Relaxed structures: amorphous SiO2/HfO2 with an oxide layer of 50% Ba and 50% U

Each slab has the added oxide between SiO2 below and HfO2 above. Learned potentials melted, quenched and relaxed it. DFT then relaxed only its middle, for up to 12 steps.

A slab (Ba4Hf24O112Si24U4), relaxed in r2SCAN:
168
Lattice="10.5 0 0 0 10.5 0 0 0 30" pbc="T T F"
O 9.453 3.037 5.243
O 6.88 1.986 5.253
O 0.9 5.006 5.347
O 8.8 5.603 5.468
O 7.811 8.13 5.488
O 8.746 0.333 5.626
O 3.539 5.602 5.645
O 6.226 5.941 5.747
Si 8.409 1.913 5.829
O 4.389 0.881 5.906
Si 9.922 4.499 5.863
O 1.839 7.519 5.857
O 4.967 3.49 5.952
Si 2.026 5.938 6.11
Si 7.684 6.596 6.09
Si 5.539 1.998 6.176
O 10.185 8.838 6.176
Si 8.664 9.329 6.237
O 2.057 10.131 6.158
Si 4.941 5.082 6.263
Si 1.22 8.806 6.6
Si 3.386 0.126 6.947
O 8.416 2.32 7.4
O 10.035 4.465 7.492
O 3.985 9.291 7.633
O 5.978 1.661 7.722
O 1.813 5.718 7.711
O 7.998 6.759 7.704
O 8.048 9.364 7.757
O 4.933 5.23 7.866
O 3.024 1.074 8.191
O 1.264 8.725 8.222
O 1.68 3.224 8.289
Si 0.859 4.606 8.406
O 5.887 7.891 8.415
Si 7.259 2.281 8.516
Si 7.469 8.053 8.556
Si 4.512 8.521 8.934
Si 2.826 2.392 9.069
O 6.731 3.706 9.142
Si 5.253 4.415 9.211
O 4.172 3.228 9.318
O 9.876 10.073 9.301
O 3.531 7.34 9.456
O 7.871 1.416 9.727
Si 0.665 9.136 9.653
O 0.506 4.892 9.931
O 7.87 8.129 10.104
O 4.836 9.488 10.197
Si 9.123 0.584 10.299
O 5.044 5.42 10.481
O 1.654 10.086 10.502
O 2.432 2 10.587
O 0.291 7.933 10.665
Si 3.844 6.51 10.823
O 10.31 1.544 10.867
Si 1.346 0.994 11.253
O 2.575 5.681 11.347
Si 1.095 4.981 11.448
Si 7.893 8.762 11.608
O 8.547 10.263 11.565
Si 4.881 9.147 11.813
O 4.252 7.603 11.945
O 0.001 5.88 12.249
Si 10.447 7.508 12.227
O 6.443 8.894 12.241
O 1.224 3.656 12.279
O 8.873 7.866 12.509
O 4.194 10.251 12.694
O 1.429 0.931 12.832
Ba 3.322 2.682 13.345
O 0.878 8.002 13.404
Ba 9.777 2.508 13.461
Ba 2.469 9.639 14.427
O 7.172 3.029 14.619
O 1.389 2.9 15.004
O 7.991 0.258 15.548
O 5.08 8.476 15.517
O 4.605 0.654 15.615
Ba 0.427 6.462 15.638
O 8.835 4.912 15.712
O 10.448 9.579 15.749
O 3.348 6.004 15.759
O 9.642 2.4 16.273
U 7.644 3.55 16.378
U 5.995 10.243 16.395
Si 0.766 2.884 16.473
U 9.494 0.076 16.95
U 4.113 7.19 16.931
O 2.248 8.223 17.011
O 6.507 1.706 17.197
O 1.006 4.348 17.172
O 6.451 4.994 17.173
O 1.162 1.502 17.294
O 7.403 9.12 17.339
O 4.75 8.71 17.93
O 8.601 0.689 18.56
O 8.071 3.437 18.745
O 0.137 9.834 18.719
O 2.887 6.531 18.764
O 0.329 6.747 18.912
O 2.798 3.225 18.974
O 5.442 6.649 18.995
O 7.977 6.772 18.978
O 2.733 10.29 19.02
Hf 1.69 8.43 19.054
O 5.864 10.407 19.111
O 5.559 3.323 19.182
Hf 1.477 4.881 19.192
Hf 6.675 8.359 19.211
Hf 1.694 1.561 19.304
Hf 6.786 1.712 19.335
O 0.286 3.173 19.28
Hf 6.779 5.058 19.282
Hf 9.456 6.828 20.433
O 8.24 8.759 20.436
Hf 4.203 10.252 20.485
Hf 9.521 10.31 20.499
Hf 4.124 3.271 20.566
Hf 9.326 3.352 20.558
Hf 4.091 6.656 20.566
O 3.032 8.41 20.601
O 3.105 1.493 20.812
O 8.275 1.583 20.773
O 2.936 4.991 20.762
O 8.247 5.05 20.756
O 0.408 1.283 20.925
O 0.257 5.099 20.918
O 0.289 8.528 20.914
O 5.535 8.479 20.93
O 5.555 1.523 21.003
O 5.526 5.071 21
O 4.408 3.262 22.632
O 9.657 3.258 22.623
O 4.408 6.762 22.631
O 9.656 6.761 22.624
O 4.409 10.265 22.631
O 9.658 10.262 22.628
O 1.688 3.264 22.819
O 6.937 3.265 22.825
O 1.687 6.762 22.823
O 6.937 6.766 22.831
O 1.689 10.261 22.822
O 6.938 10.267 22.826
Hf 0.573 1.512 23.105
Hf 5.822 1.515 23.115
Hf 0.575 5.011 23.105
Hf 5.825 5.015 23.116
Hf 0.575 8.512 23.107
Hf 5.826 8.516 23.114
Hf 3.159 3.262 24.214
Hf 8.413 3.262 24.212
Hf 3.161 6.761 24.215
Hf 8.415 6.762 24.215
Hf 3.161 10.262 24.214
Hf 8.412 10.264 24.214
O 2.016 1.515 24.63
O 4.458 1.512 24.591
O 7.267 1.516 24.639
O 9.71 1.513 24.584
O 2.016 5.012 24.636
O 4.459 5.013 24.59
O 7.269 5.013 24.641
O 9.711 5.01 24.58
O 2.017 8.513 24.637
O 4.459 8.512 24.587
O 7.269 8.518 24.641
O 9.711 8.507 24.583

A slab (Ba4Hf24O112Si24U4), relaxed in r2SCAN:
168
Lattice="10.5 0 0 0 10.5 0 0 0 31" pbc="T T F"
O 8.882 0.385 5.424
O 0.942 1.291 5.518
O 0.524 9.231 5.647
O 6.196 0.616 5.736
O 3.593 0.827 5.651
O 0.556 6.672 5.878
Si 10.387 0.167 6.004
O 7.774 2.646 6.217
O 2.601 3.229 6.159
Si 7.65 1.052 6.27
Si 2.325 1.642 6.26
O 9.667 4.363 6.375
O 2.803 8.039 6.383
Si 1.197 8.036 6.499
Si 4.857 0.524 6.635
O 7.023 5.058 6.64
O 5.389 7.23 6.566
Si 0.125 5.529 6.945
Si 8.195 3.984 6.996
O 4.294 5.002 6.971
Si 5.708 5.776 7.228
Si 4.173 8.086 7.244
O 4.696 9.592 7.336
Si 2.924 4.26 7.375
O 10.269 0.291 7.614
O 1.544 5.079 7.605
O 7.701 0.554 7.822
O 2.305 1.253 7.863
O 4.858 1.587 7.893
O 9.619 6.216 8.039
O 0.794 8.129 8.097
O 8.791 8.791 8.519
Si 8.999 10.402 8.524
O 8.339 3.732 8.593
O 3.883 7.493 8.737
Si 3.509 1.893 8.77
O 3.242 3.494 8.779
O 5.988 5.991 8.815
Si 9.894 7.629 8.775
Si 5.071 6.924 9.77
O 9.221 0.464 9.994
Si 7.849 3.686 10.167
O 3.656 1.488 10.308
O 10.18 7.356 10.329
O 0.799 1.96 10.375
O 6.129 7.938 10.411
O 7.077 2.307 10.451
O 6.673 10.312 10.672
Si 10.486 0.613 10.956
O 9.294 3.799 10.996
O 6.903 4.756 10.95
O 4.554 6.047 11.019
Si 6.873 8.91 11.449
O 0.492 9.662 11.366
Si 6.694 1.161 11.531
Si 0.034 2.903 11.494
Si 10.057 8.29 11.671
O 8.447 8.595 11.677
Si 3.99 2.137 11.764
O 4.478 3.678 11.806
Si 5.489 4.974 11.847
O 5.27 1.331 12.3
O 10.039 1.512 12.268
O 0.871 3.685 12.62
O 7.705 1.055 12.744
O 2.701 1.791 12.7
O 6.176 8.953 12.884
O 0.066 7.571 12.965
O 6.028 5.444 13.285
Ba 9.108 5.554 13.498
Si 1.745 2.697 13.683
O 9.624 9.924 14.166
U 8.906 1.064 14.451
O 8.383 2.912 14.547
Si 6.034 9.22 14.504
O 0.712 1.815 14.565
O 2.726 3.563 14.56
Ba 2.063 8.988 14.819
O 4.534 9.662 14.822
O 3.843 6.078 14.998
O 0.846 5.917 15.112
O 7.101 10.375 15.081
O 6.553 7.823 15.179
Hf 5.809 5.907 15.382
Ba 4.878 1.656 15.822
O 6.112 4.001 15.817
O 8.057 5.645 15.915
U 2.303 5.148 16.009
O 2.516 0.999 16.564
Hf 7.916 3.71 16.599
O 0.148 10.301 16.616
O 9.375 2.109 16.691
Ba 8.728 8.236 16.674
O 0.972 3.689 16.857
O 2.515 7.341 16.853
U 0.798 1.623 17.002
O 3.631 4.146 17.036
O 6.916 2.096 17.32
O 5.294 6.394 17.485
O 4.541 9.223 18.302
U 3.508 7.493 18.554
O 4.541 1.911 18.749
O 7.816 4.176 18.695
O 7.975 7.221 18.832
Hf 3.458 3.548 18.996
O 2.397 5.588 19.012
O 1.974 8.78 18.963
O 1.809 2.27 19.089
Hf 6.464 5.948 19.128
Hf 6.384 2.432 19.154
O 5.307 4.258 19.521
O 6.895 0.421 19.565
O 5.331 7.477 19.929
O 9.704 9.24 19.854
O 9.698 2.117 20.023
O 9.977 5.707 20.008
Hf 5.416 9.584 20.069
Hf 8.79 0.339 20.582
Hf 8.938 4.002 20.631
Hf 8.977 7.455 20.6
O 3.581 10.43 20.753
O 2.887 3.82 20.95
Hf 1.422 5.712 20.861
O 2.965 7.376 20.871
Hf 1.563 9.144 20.869
Hf 1.224 2.22 20.974
O 7.364 2.478 21.028
O 7.477 5.673 20.996
O 7.373 9.045 21.069
O 0.572 0.352 21.32
O 0.366 3.955 21.443
O 0.473 7.505 21.36
O 4.96 2.119 22.203
O 4.947 5.603 22.245
O 5.037 9.103 22.17
O 8.431 0.43 22.594
O 2.471 2.015 22.727
Hf 4.006 3.867 22.739
O 8.462 3.958 22.662
Hf 3.99 7.332 22.739
O 8.46 7.375 22.655
Hf 4 0.387 22.754
O 2.462 5.658 22.751
O 2.535 9.133 22.782
Hf 6.922 2.127 23.037
Hf 6.921 5.63 23.037
Hf 6.922 9.128 23.04
O 6.032 0.378 23.662
O 0.007 2.118 23.693
O 6.033 3.878 23.655
O 0.006 5.623 23.696
O 6.031 7.378 23.663
O 0.006 9.122 23.705
Hf 9.444 0.376 24.409
Hf 9.445 3.876 24.397
Hf 9.444 7.376 24.405
O 3.084 0.374 24.583
Hf 1.757 2.123 24.63
O 3.086 3.878 24.581
Hf 1.758 5.624 24.632
O 3.088 7.376 24.593
Hf 1.759 9.122 24.635
O 8.229 2.126 24.756
O 8.227 5.62 24.752
O 8.227 9.122 24.762
O 0.718 0.376 25.479
O 0.719 3.871 25.469
O 0.717 7.37 25.477

A slab (Ba4Hf24O112Si24U4), relaxed in r2SCAN:
168
Lattice="10.5 0 0 0 10.5 0 0 0 30" pbc="T T F"
O 8.595 2.858 5.169
O 0.786 3.398 5.345
O 10.207 0.818 5.433
O 5.875 2.416 5.49
O 2.65 5.409 5.507
O 3.262 2.797 5.644
O 3.583 8.041 5.717
O 1.741 9.798 5.709
Si 10.053 2.413 5.771
O 4.184 0.282 5.929
Si 2.167 3.931 6.048
Si 7.246 3.088 6.07
O 9.866 8.601 6.127
Si 4.482 1.883 6.174
Si 0.245 10.005 6.243
O 5.073 6.066 6.281
Si 3.532 6.531 6.321
O 7.477 7.368 6.319
Si 3.209 9.513 6.305
O 7.181 4.684 6.353
Si 6.567 6.095 6.856
Si 8.673 8.107 7.151
O 10.048 2.59 7.381
O 7.49 2.323 7.479
O 2.063 4.099 7.683
O 4.572 2.184 7.764
O 2.935 6.519 7.842
O 0.291 10.341 7.834
O 3.147 9.309 7.907
O 8.343 9.506 7.946
Si 8.811 2.454 8.401
O 8.938 7.068 8.42
O 6.499 6.269 8.477
Si 2.335 5.307 8.754
Si 9.527 10.202 8.843
O 8.988 1.149 9.315
Si 4.816 1.623 9.259
O 8.894 3.768 9.318
O 4.603 0.043 9.52
O 1.003 5.792 9.547
Si 7.657 6.823 9.477
Si 3.477 9.375 9.453
O 6.31 1.987 9.789
O 3.361 4.9 9.945
O 4.16 8.052 10.063
O 7.328 8.232 10.21
O 10.003 9.505 10.217
O 2.063 9.605 10.203
O 3.785 2.281 10.319
O 7.77 5.668 10.613
Si 8.621 4.297 10.813
Si 0.65 5.97 11.123
Si 0.82 9.134 11.122
Si 6.873 1.759 11.297
O 7.348 0.202 11.491
O 9.974 4.907 11.514
O 0.469 7.553 11.462
O 7.936 3.002 11.585
Si 3.407 5.098 11.559
Si 7.167 9.036 11.628
Si 4.282 7.843 11.685
Si 4.032 2.246 11.92
O 4.493 6.226 11.925
O 1.909 5.534 12.073
O 5.659 8.601 12.161
O 5.594 1.968 12.291
O 3.684 3.751 12.41
O 3.018 8.373 12.438
O 0.853 10.016 12.514
O 3.149 1.108 12.617
O 8.106 8.544 12.801
Si 1.721 0.731 13.324
O 0.78 1.979 13.508
Ba 9.067 0.05 14.221
O 6.434 9.977 14.389
Ba 1.839 7.746 14.487
O 6.404 6.187 14.56
U 6.415 8.105 14.658
O 2.135 0.095 14.787
O 8.317 2.734 15.108
O 4.245 8.007 15.185
Ba 1.416 3.751 15.294
O 8.334 8.03 15.45
O 4.32 3.988 15.536
Ba 4.769 0.782 16.013
O 10.434 1.667 16.24
U 5.96 4.528 16.238
O 0.161 9.233 16.204
O 0.174 6.086 16.608
Hf 1.333 0.299 16.699
O 5.899 9.007 16.704
O 6.353 2.59 16.757
U 8.557 2.37 16.91
O 2.776 6.423 16.947
O 7.997 0.323 16.955
Hf 9.627 7.675 16.987
O 2.478 2.031 17.127
O 7.697 4.809 17.052
O 5.586 6.369 17.099
Hf 4.157 7.888 17.203
O 2.789 9.483 17.517
O 8.014 7.678 18.238
Hf 7.071 9.632 18.344
O 0.538 4.08 18.374
Hf 1.521 5.987 18.42
O 0.468 7.781 18.625
O 5.598 0.448 18.667
O 9.134 2.182 18.712
O 5.661 4.42 18.72
O 0.904 0.565 18.807
Hf 6.695 6.21 18.924
O 5.539 8.005 18.95
Hf 1.942 2.685 18.953
O 2.882 4.528 19.312
Hf 1.718 9.184 19.434
O 2.894 7.399 19.476
O 8.428 10.189 19.728
O 8.196 5.372 19.956
O 3.526 2.223 20.063
Hf 4.632 4.073 20.344
Hf 9.828 0.763 20.423
U 9.693 4.128 20.411
O 3.385 9.772 20.442
Hf 4.899 0.777 20.471
O 0.485 5.606 20.58
Hf 4.481 8.028 20.623
O 0.738 2.557 20.762
O 5.517 6.073 20.772
O 5.841 2.541 20.99
O 8.702 2.6 21.007
O 5.876 9.506 21.032
O 0.583 9.705 20.982
O 4.679 0.785 22.623
O 9.93 0.791 22.617
O 4.676 4.289 22.621
O 9.924 4.291 22.618
O 4.678 7.789 22.624
O 9.927 7.783 22.621
O 1.955 0.784 22.819
O 7.207 0.785 22.81
O 1.953 4.285 22.823
O 7.203 4.285 22.811
O 1.955 7.779 22.822
O 7.205 7.786 22.812
Hf 0.841 2.535 23.105
Hf 6.089 2.535 23.102
Hf 0.839 6.032 23.111
Hf 6.089 6.035 23.101
Hf 0.842 9.533 23.104
Hf 6.088 9.536 23.105
Hf 3.426 0.783 24.208
Hf 8.676 0.785 24.2
Hf 3.427 4.283 24.209
Hf 8.673 4.285 24.202
Hf 3.426 7.782 24.211
Hf 8.674 7.784 24.203
O 2.278 2.533 24.635
O 4.72 2.534 24.575
O 7.526 2.535 24.628
O 9.967 2.537 24.573
O 2.28 6.032 24.641
O 4.723 6.035 24.577
O 7.527 6.035 24.626
O 9.968 6.034 24.582
O 2.278 9.531 24.634
O 4.72 9.537 24.58
O 7.528 9.536 24.629
O 9.968 9.538 24.571

A slab (Ba4Hf24O112Si24U4), relaxed in r2SCAN:
168
Lattice="10.5 0 0 0 10.5 0 0 0 30" pbc="T T F"
O 2.804 2.815 5.216
O 8.186 3.61 5.197
O 4.209 0.537 5.427
O 5.684 2.677 5.363
O 0.268 4.088 5.537
O 9.304 6.249 5.454
O 7.726 0.898 5.581
O 0.856 7.983 5.638
Si 4.201 2.12 5.789
Si 7.235 2.443 5.872
Si 9.264 4.665 5.87
O 3.549 8.567 5.947
O 8.827 8.846 5.88
O 6.186 9.282 5.859
Si 1.425 3.113 6.108
Si 9.853 7.605 6.19
Si 4.667 9.713 6.248
Si 7.643 9.903 6.273
O 0.707 1.694 6.501
Si 2.077 8.446 6.622
O 1.689 9.894 7.227
O 4.124 2.274 7.395
O 8.797 4.752 7.425
O 7.365 2.613 7.494
O 1.978 3.761 7.493
Si 0.971 0.713 7.784
O 10.065 7.369 7.816
O 4.688 10.034 7.836
O 2.145 7.383 7.855
O 7.71 10.076 7.883
Si 2.926 2.761 8.362
Si 7.881 3.848 8.412
O 10.11 0.345 8.547
O 6.515 4.648 8.723
O 1.993 1.491 8.792
Si 0.854 7.152 8.819
Si 8.69 10.285 9.12
O 0.698 5.583 9.297
Si 4.473 9.849 9.431
O 3.405 3.455 9.734
O 8.906 3.93 9.746
O 5.535 8.7 9.848
O 8.766 8.837 9.799
O 4.579 6.243 9.98
Si 5.892 5.24 10.066
O 0.675 8.082 10.102
O 3.027 9.422 10.111
O 4.892 0.731 10.178
O 8.038 0.711 10.29
Si 10.039 5.039 10.324
O 9.24 6.41 10.747
O 6.792 6.411 10.753
Si 5.47 7.404 10.78
Si 9.672 7.954 10.758
O 5.588 3.998 11.051
Si 4.007 3.629 11.234
O 0.224 4.645 11.731
Si 2.591 9.38 11.725
Si 7.685 0.277 11.832
Si 4.793 0.914 11.804
O 3.315 4.844 12.042
O 7.264 9.226 12.019
O 3.974 2.28 12.117
O 2.381 7.821 12.217
O 9.786 8.489 12.245
O 1.221 10.202 12.16
O 6.346 1.09 12.321
O 5.208 7.724 12.338
O 3.865 10.209 12.391
O 9.091 0.482 12.668
Si 10.3 9.871 12.929
U 1.782 5.879 12.993
Si 6.508 8.375 13.201
Ba 8.611 5.074 13.648
O 7.311 7.125 13.814
O 0.249 6.759 14.034
O 1.649 4.363 14.069
O 6.026 9.257 14.426
O 10.394 9.585 14.506
O 6.324 3.981 14.613
O 2.606 6.795 14.798
O 2.45 9.539 15.303
Ba 5.133 6.788 15.406
U 1.076 8.029 15.631
O 7.678 1.788 15.992
Ba 7.801 9.726 16.16
Ba 2.574 3.184 16.297
U 6.557 3.245 16.363
O 8.372 4.534 16.491
O 0.706 5.46 16.668
O 9.925 8.11 16.759
O 4.576 1.246 16.935
O 5.102 4.621 16.919
Hf 3.387 10.058 16.996
O 0.247 2.72 17.094
O 4.822 8.676 17.07
O 1.8 8.424 17.503
U 10.022 4.565 17.856
O 1.827 0.557 18.234
O 6.432 3.027 18.521
O 9.004 6.511 18.614
O 6.588 10.16 18.63
O 8.973 3.011 18.738
O 6.343 6.576 18.685
O 3.894 3.114 18.837
O 3.856 6.625 18.799
O 9.517 10.172 18.762
Hf 0.077 1.511 18.925
Hf 10.407 8.042 18.86
Hf 5.215 1.323 19.04
Hf 5.035 4.935 19.019
O 4.038 10.081 18.998
Hf 5.261 8.313 19.07
O 1.021 3.542 19.281
O 0.935 6.301 19.264
Hf 7.777 6.534 20.241
O 1.386 8.604 20.213
Hf 7.937 10.138 20.195
Hf 2.57 3.031 20.337
Hf 7.748 3.13 20.348
Hf 2.528 6.794 20.281
Hf 2.493 10.238 20.293
O 6.63 1.369 20.498
O 6.444 4.777 20.459
O 6.726 8.392 20.471
O 1.301 1.337 20.586
O 9.201 8.271 20.608
O 3.905 1.389 20.73
O 9.158 1.412 20.701
O 3.564 4.898 20.691
O 8.993 4.838 20.76
O 3.906 8.355 20.752
O 2.709 3.115 22.395
O 7.959 3.123 22.398
O 2.714 6.621 22.394
O 7.962 6.62 22.399
O 2.712 10.126 22.398
O 7.963 10.12 22.399
O 5.237 3.118 22.592
O 10.487 3.121 22.594
O 5.24 6.621 22.595
O 10.49 6.619 22.588
O 5.242 10.12 22.589
O 10.489 10.12 22.596
Hf 4.123 1.369 22.882
Hf 9.375 1.369 22.882
Hf 4.126 4.869 22.878
Hf 9.373 4.87 22.883
Hf 4.128 8.371 22.88
Hf 9.376 8.369 22.883
Hf 1.461 3.118 23.982
Hf 6.708 3.119 23.982
Hf 1.462 6.618 23.977
Hf 6.712 6.619 23.985
Hf 1.461 10.119 23.984
Hf 6.711 10.119 23.982
O 2.756 4.869 24.348
O 2.756 8.371 24.35
O 0.313 1.37 24.41
O 2.754 1.371 24.358
O 5.561 1.369 24.408
O 8.003 1.372 24.353
O 0.315 4.872 24.407
O 5.563 4.869 24.407
O 8.005 4.871 24.358
O 0.315 8.367 24.408
O 5.564 8.373 24.41
O 8.006 8.369 24.355

A slab (Ba4Hf24O112Si24U4), relaxed in r2SCAN:
168
Lattice="10.5 0 0 0 10.5 0 0 0 30" pbc="T T F"
O 7.322 1.73 5.251
O 6.641 9.567 5.331
O 9.236 10.458 5.36
O 7.495 7.1 5.517
O 0.609 8.67 5.476
O 7.77 4.581 5.569
O 1.306 0.767 5.719
Si 7.697 0.242 5.803
O 10.034 6.24 5.782
O 4.83 7.526 5.918
O 2.22 6.694 5.976
Si 0.179 10.134 6.014
Si 6.352 8.117 6.063
O 3.028 2.708 6.19
Si 7.357 3.101 6.157
Si 8.454 5.959 6.159
O 4.219 4.967 6.279
Si 0.727 7.261 6.277
Si 3.73 6.478 6.543
O 5.844 3.1 6.775
Si 1.938 1.7 6.891
Si 4.263 3.494 6.946
O 8.655 2.882 7.086
O 7.672 0.173 7.437
O 6.643 8.289 7.646
O 0.143 10.117 7.644
O 0.671 2.4 7.692
O 8.443 6.073 7.792
O 0.541 7.594 7.877
O 2.887 0.908 7.978
O 3.634 6.554 8.141
Si 9.725 2.888 8.273
Si 7.491 9.409 8.446
O 3.903 3.24 8.538
Si 0.024 8.908 8.725
O 10.012 4.357 8.908
O 8.924 8.796 8.943
Si 3.616 1.766 9.163
Si 8.571 5.219 9.167
O 4.993 1.046 9.521
O 9.179 1.951 9.501
O 7.549 3.958 9.51
Si 3.985 6.776 9.705
O 6.836 9.868 9.806
O 5.551 6.676 10.112
O 3.419 8.275 10.053
O 0.852 9.141 10.052
O 8.16 6.241 10.369
Si 8.168 2.775 10.484
Si 6.08 0.53 10.566
O 2.804 1.851 10.554
O 3.096 5.735 10.597
Si 2.139 8.723 10.916
O 6.99 1.8 11.037
Si 6.793 6.66 11.2
O 8.912 3.407 11.756
O 2.506 9.996 11.819
Si 2.169 5.916 11.919
O 1.708 7.515 11.924
O 7.055 8.111 11.873
O 5.55 10.401 11.943
Si 2.473 1.126 11.957
O 0.946 4.915 12.072
O 6.361 5.631 12.394
O 1.063 1.647 12.528
Si 6.177 9.114 12.855
O 9.106 6.213 13.009
O 3.413 1.43 13.278
O 3.077 5.841 13.261
U 9.742 4.508 13.38
O 4.963 8.33 13.461
O 7.146 9.878 13.9
Ba 6.077 1.765 14.043
Si 6.503 5.323 13.998
O 7.565 4.083 14.149
Hf 1.694 1.912 14.411
Ba 2.826 8.56 14.365
O 10.36 2.871 14.57
O 5.015 4.697 14.557
Si 3.384 5.067 14.649
O 2.564 3.705 14.861
Ba 8.775 8.154 14.883
O 1.134 0.098 15.05
O 0.193 5.357 14.991
O 6.871 6.481 15.037
O 3.094 6.154 15.846
O 1.293 8.421 16.542
O 4.295 1.96 16.602
O 1.416 1.977 16.779
U 0.202 3.721 16.761
O 4.065 9.028 17.018
Hf 0.717 10.318 16.973
O 9.188 2.562 17.122
Ba 5.498 5.828 17.114
O 9.421 9.474 17.143
O 9.89 5.608 17.269
Hf 1.436 6.639 17.295
O 1.871 4.515 17.547
U 3.571 2.149 18.282
O 2.344 0.145 18.439
O 4.839 3.671 18.713
O 2.738 7.213 18.707
O 5.466 7.652 18.826
O 4.936 0.533 18.881
O 7.777 0.525 18.923
O 10.363 0.566 18.871
O 7.724 4.036 18.893
O 0.21 7.225 18.945
O 8.077 7.423 18.925
U 3.936 9.041 18.878
O 10.345 3.819 19.059
Hf 8.913 9.312 19.153
Hf 8.885 2.243 19.273
Hf 9.066 5.676 19.277
O 2.329 2.285 19.955
Hf 1.129 0.344 20.408
Hf 6.332 0.549 20.446
Hf 6.209 3.98 20.43
Hf 1.444 7.229 20.501
Hf 6.539 7.37 20.504
O 2.319 9.12 20.497
Hf 1.189 3.944 20.564
O 2.352 5.473 20.582
O 7.46 9.238 20.642
O 7.517 2.261 20.732
O 7.634 5.671 20.74
O 4.932 9.213 20.827
O 10.244 9.306 20.794
O 10.331 2.096 20.926
O 5.024 2.213 20.924
O 10.323 5.646 20.926
O 5.153 5.692 20.902
O 0.923 0.428 22.565
O 6.172 0.428 22.555
O 0.921 3.926 22.562
O 6.17 3.931 22.555
O 0.923 7.431 22.561
O 6.171 7.427 22.553
O 3.644 0.431 22.748
O 3.64 3.928 22.747
O 8.893 7.432 22.75
O 8.897 0.428 22.755
O 8.895 3.93 22.755
O 3.645 7.429 22.755
Hf 4.76 2.18 23.034
Hf 10.012 2.18 23.047
Hf 4.758 5.678 23.037
Hf 10.008 5.682 23.04
Hf 4.761 9.181 23.035
Hf 10.013 9.179 23.046
Hf 2.179 0.428 24.146
Hf 7.424 0.427 24.141
Hf 2.174 3.927 24.145
Hf 7.421 3.928 24.141
Hf 2.174 7.428 24.145
Hf 7.421 7.428 24.14
O 0.88 2.18 24.523
O 6.128 2.181 24.508
O 0.876 5.683 24.513
O 6.124 5.679 24.512
O 0.882 9.178 24.52
O 6.129 9.18 24.509
O 3.324 2.179 24.564
O 8.569 2.179 24.568
O 3.319 5.675 24.565
O 8.567 5.681 24.564
O 3.325 9.182 24.564
O 8.57 9.177 24.568
